Relaxed point defects in CeTi2O6 (C2/m)

Each is one defect in a periodic cell, named by the atoms that it adds and removes. Nearby atoms may have rearranged, and its site needn't be the most stable one. Unless it was free, the lattice is the bulk crystal's, which may come from another functional.

One Ti vacancy (Ce9O54Ti17), relaxed in r2SCAN:
80
Lattice="-3.3846 7.5203 6.039 -8.3109 -1.8801 6.036 -10.1538 -11.2805 18.1169" pbc="T T T"
O -1.289 -0.132 1.673
O -4.628 -1.86 5.434
O -4.551 1.955 5.394
Ce -3.462 0.061 5.998
Ce -8.181 -1.897 6.109
O -7.157 0.086 6.701
O -4.667 -3.828 7.938
O -4.646 0.056 7.907
O -4.675 3.714 7.987
O -6.759 -1.883 8.35
Ti -6.41 -0.07 8.426
Ti -6.494 -3.71 8.53
Ti -6.458 3.697 8.477
O -6.911 5.626 8.494
O -6.969 1.814 8.729
O -8.233 3.8 9.643
Ti -8.655 5.704 9.712
Ti -8.704 1.978 9.779
O -7.954 -3.885 9.905
O -8.214 -0.076 9.861
O -10.253 -1.336 10.186
O -10.493 1.889 10.201
O -8.872 -1.325 10.344
O -7.982 1.953 11.515
O -7.969 -5.773 11.589
Ce -6.781 -3.925 12.021
Ce -11.724 -5.581 12.134
Ce -11.672 1.886 12.164
O -10.584 -3.662 12.659
O -10.592 -0.034 12.728
O -10.553 3.71 12.772
O -8.061 -3.711 13.847
O -8.038 -7.648 13.914
O -8.066 0.013 13.891
Ti -9.812 -7.532 14.407
O -10.303 -5.639 14.423
Ti -9.825 -3.726 14.393
Ti -9.843 0.015 14.465
O -10.354 1.843 14.527
O -10.29 -1.879 14.577
O -11.527 -3.781 15.615
O -11.479 -7.538 15.672
Ti -11.976 -5.643 15.704
Ti -11.99 -1.893 15.788
O -11.503 -0.029 15.758
Ti -12.007 1.901 15.835
O -13.732 -5.628 16.292
O -13.797 -1.934 16.283
O -13.832 1.94 16.325
O -11.244 -9.468 17.433
O -11.238 -5.641 17.462
O -11.278 -1.971 17.505
Ce -10.195 -7.553 18.055
Ce -15.081 -1.749 18.125
O -13.871 -7.549 18.637
O -14.235 -3.771 18.678
O -13.936 0.019 18.689
O -11.468 -3.744 19.911
O -11.405 -7.572 19.991
Ti -13.088 -11.315 20.381
O -13.706 -9.423 20.434
Ti -13.205 -7.568 20.407
Ti -13.267 -3.785 20.367
O -13.724 -1.881 20.436
O -13.679 -5.659 20.452
O -14.963 -7.542 21.542
O -14.943 -3.778 21.582
Ti -15.376 -9.388 21.747
O -14.763 -11.263 21.797
Ti -15.375 -5.654 21.753
Ti -15.374 -1.915 21.763
O -17.17 -9.404 22.244
O -17.159 -5.697 22.247
O -17.149 -1.886 22.277
O -14.601 -5.671 23.434
Ce -18.44 -1.964 24.142
Ce -18.388 -5.705 24.168
O -17.295 -3.818 24.733
O -17.32 -7.626 24.858
O -20.609 -5.568 28.25
